Relaxed structures: Fm-3m PbS(100) on I4/mmm Ca4Bi2O(001)

5 cells of PbS(100) on 4 of Ca4Bi2O(001), with [031] along [010]; the film is strained by +0.5% and +0.5% in the plane and +0.1% along its normal. The learned potential PET-MAD placed the film on the substrate, for up to three pairs of terminations. DFT then relaxed up to 6 Å on each side of the interface, with the rest of the substrate held and the rest of the film rigid, and the same atoms of each slab alone.

The interface (24 Bi, 48 Ca, 12 O, 40 Pb and 40 S atoms), relaxed in r2SCAN+rVV10:
164
Lattice="9.4436 0 0 0 9.4436 0 0 0 60.48" pbc="T T F"
Ca 4.719 0 7.555
Ca 9.441 0 7.555
Ca 4.719 4.722 7.555
Ca 9.441 4.722 7.555
Bi 2.355 2.361 7.699
Bi 7.077 2.361 7.699
Bi 2.355 7.083 7.699
Bi 7.077 7.083 7.699
O 4.721 4.72 10.017
O 9.442 4.72 10.017
O 4.721 9.442 10.017
O 9.442 9.442 10.017
Ca 2.358 -0.001 10.08
Ca 7.08 -0.001 10.08
Ca 0 2.36 10.082
Ca 4.721 2.36 10.082
Ca 2.358 4.721 10.08
Ca 7.08 4.721 10.08
Ca 0 7.082 10.082
Ca 4.721 7.082 10.082
Bi 2.361 2.361 12.4
Bi 7.083 2.361 12.4
Bi 2.361 7.083 12.4
Bi 7.083 7.083 12.4
Ca 0 0 12.771
Ca 4.722 0 12.771
Ca 0 4.722 12.771
Ca 4.722 4.722 12.771
Ca 2.361 2.361 15.629
Ca 7.083 2.361 15.629
Ca 2.361 7.083 15.629
Ca 7.083 7.083 15.629
Bi 0 0 16
Bi 4.722 0 16
Bi 0 4.722 16
Bi 4.722 4.722 16
Ca 2.361 0 18.316
Ca 7.083 0 18.316
Ca 0 2.361 18.316
O 2.361 2.361 18.316
Ca 4.722 2.361 18.316
O 7.083 2.361 18.316
Ca 2.361 4.722 18.316
Ca 7.083 4.722 18.316
Ca 0 7.083 18.316
O 2.361 7.083 18.316
Ca 4.722 7.083 18.316
O 7.083 7.083 18.316
Bi 0 0 20.633
Bi 4.722 0 20.633
Bi 0 4.722 20.633
Bi 4.722 4.722 20.633
Ca 2.361 2.361 21.004
Ca 7.083 2.361 21.004
Ca 2.361 7.083 21.004
Ca 7.083 7.083 21.004
Ca 0 0 23.862
Ca 4.722 0 23.862
Ca 0 4.722 23.862
Ca 4.722 4.722 23.862
Bi 2.361 2.361 24.233
Bi 7.083 2.361 24.233
Bi 2.361 7.083 24.233
Bi 7.083 7.083 24.233
O 4.724 0 26.26
O 0.003 4.722 26.261
Ca 2.419 0 26.524
Ca 7.03 0.001 26.521
Ca 4.736 2.34 26.523
Ca 0.004 2.416 26.524
Ca 2.343 4.709 26.523
Ca 7.106 4.734 26.521
Ca 0.003 7.028 26.522
Ca 4.712 7.104 26.523
O 4.724 4.721 26.566
O 0.002 -0.001 26.653
Bi 2.428 2.316 28.869
Bi 7.132 2.425 28.864
Bi 2.324 7.023 28.866
Bi 7.025 7.124 28.862
Ca -0.001 9.442 28.972
Ca 4.727 4.721 29.122
Ca 0.011 4.731 29.847
Ca 4.733 9.442 29.852
Pb 3.336 2.209 32.05
Pb 7.263 3.302 32.045
S 4.748 4.722 31.976
Pb 2.229 6.136 32.049
Pb 6.169 7.24 32.046
S 6.506 0.705 32.215
S 0.736 2.964 32.224
S 8.764 6.478 32.213
S 2.993 8.734 32.221
Pb 0.046 0.007 32.326
S 0.036 0.001 34.948
Pb 6.524 0.886 35.084
S 3.781 1.936 35.109
Pb 0.92 2.954 35.091
S 7.543 3.751 35.111
S 1.967 5.699 35.11
Pb 8.59 6.489 35.086
S 5.73 7.511 35.111
Pb 2.99 8.555 35.092
Pb 4.756 4.721 35.172
Pb 0.034 0 38.095
S 6.645 0.945 38.095
Pb 3.812 1.889 38.095
S 0.979 2.833 38.095
Pb 7.589 3.778 38.095
S 4.756 4.722 38.095
Pb 1.923 5.667 38.095
S 8.534 6.611 38.095
Pb 5.7 7.555 38.095
S 2.867 8.5 38.095
S 0.034 0 41.07
Pb 6.645 0.945 41.07
S 3.812 1.889 41.07
Pb 0.979 2.833 41.07
S 7.589 3.778 41.07
Pb 4.756 4.722 41.07
S 1.923 5.667 41.07
Pb 8.534 6.611 41.07
S 5.7 7.555 41.07
Pb 2.867 8.5 41.07
Pb 0.034 0 44.045
S 6.645 0.945 44.045
Pb 3.812 1.889 44.045
S 0.979 2.833 44.045
Pb 7.589 3.778 44.045
S 4.756 4.722 44.045
Pb 1.923 5.667 44.045
S 8.534 6.611 44.045
Pb 5.7 7.555 44.045
S 2.867 8.5 44.045
S 0.034 0 47.019
Pb 6.645 0.945 47.019
S 3.812 1.889 47.019
Pb 0.979 2.833 47.019
S 7.589 3.778 47.019
Pb 4.756 4.722 47.019
S 1.923 5.667 47.019
Pb 8.534 6.611 47.019
S 5.7 7.555 47.019
Pb 2.867 8.5 47.019
Pb 3.816 1.885 50.129
Pb 7.594 3.774 50.129
Pb 1.928 5.662 50.129
Pb 5.705 7.551 50.129
Pb 0.039 9.44 50.129
S 6.653 0.941 50.168
S 0.986 2.83 50.168
S 4.764 4.718 50.168
S 8.541 6.607 50.168
S 2.875 8.496 50.168
Pb 6.646 0.935 52.936
S 3.823 1.886 52.898
Pb 0.98 2.824 52.936
S 7.6 3.775 52.898
Pb 4.757 4.712 52.936
S 1.934 5.664 52.898
Pb 8.535 6.601 52.936
S 5.712 7.552 52.898
Pb 2.868 8.49 52.936
S 0.045 9.441 52.898

The strained slab of Fm-3m PbS(100) alone (40 Pb and 40 S atoms), relaxed in r2SCAN+rVV10:
80
Lattice="9.4436 0 0 0 9.4436 0 0 0 34.56" pbc="T T F"
S 6.65 0.958 6.941
Pb 3.83 1.855 6.901
S 0.988 2.846 6.941
Pb 7.612 3.744 6.899
S 4.768 4.735 6.938
Pb 1.946 5.631 6.902
S 8.546 6.623 6.941
Pb 5.725 7.522 6.902
S 2.877 8.509 6.943
Pb 0.055 9.412 6.901
S 0.049 0.001 9.667
Pb 6.659 0.939 9.71
S 3.828 1.887 9.668
Pb 0.992 2.828 9.709
S 7.604 3.778 9.666
Pb 4.768 4.718 9.708
S 1.936 5.666 9.668
Pb 8.546 6.61 9.709
S 5.715 7.554 9.668
Pb 2.879 8.495 9.709
S 6.654 0.942 12.82
Pb 3.821 1.886 12.82
S 0.988 2.831 12.82
Pb 7.598 3.775 12.82
S 4.765 4.719 12.82
Pb 1.932 5.664 12.82
S 8.543 6.608 12.82
Pb 5.71 7.552 12.82
S 2.877 8.497 12.82
Pb 0.044 9.441 12.82
Pb 6.654 0.942 15.795
S 3.821 1.886 15.795
Pb 0.988 2.831 15.795
S 7.598 3.775 15.795
Pb 4.765 4.719 15.795
S 1.932 5.664 15.795
Pb 8.543 6.608 15.795
S 5.71 7.552 15.795
Pb 2.877 8.497 15.795
S 0.044 9.441 15.795
S 6.654 0.942 18.769
Pb 3.821 1.886 18.769
S 0.988 2.831 18.769
Pb 7.598 3.775 18.769
S 4.765 4.719 18.769
Pb 1.932 5.664 18.769
S 8.543 6.608 18.769
Pb 5.71 7.552 18.769
S 2.877 8.497 18.769
Pb 0.044 9.441 18.769
Pb 6.654 0.942 21.744
S 3.821 1.886 21.744
Pb 0.988 2.831 21.744
S 7.598 3.775 21.744
Pb 4.765 4.719 21.744
S 1.932 5.664 21.744
Pb 8.543 6.608 21.744
S 5.71 7.552 21.744
Pb 2.877 8.497 21.744
S 0.044 9.441 21.744
S 6.662 0.938 24.893
Pb 3.826 1.882 24.854
S 0.996 2.827 24.893
Pb 7.603 3.771 24.854
S 4.773 4.716 24.893
Pb 1.937 5.66 24.854
S 8.551 6.605 24.893
Pb 5.714 7.548 24.854
S 2.884 8.493 24.893
Pb 0.048 9.437 24.854
S 3.832 1.883 27.622
S 7.61 3.772 27.622
S 1.944 5.661 27.622
S 5.721 7.55 27.622
S 0.055 9.438 27.622
Pb 6.655 0.932 27.661
Pb 0.989 2.821 27.661
Pb 4.766 4.71 27.661
Pb 8.544 6.598 27.661
Pb 2.878 8.487 27.661
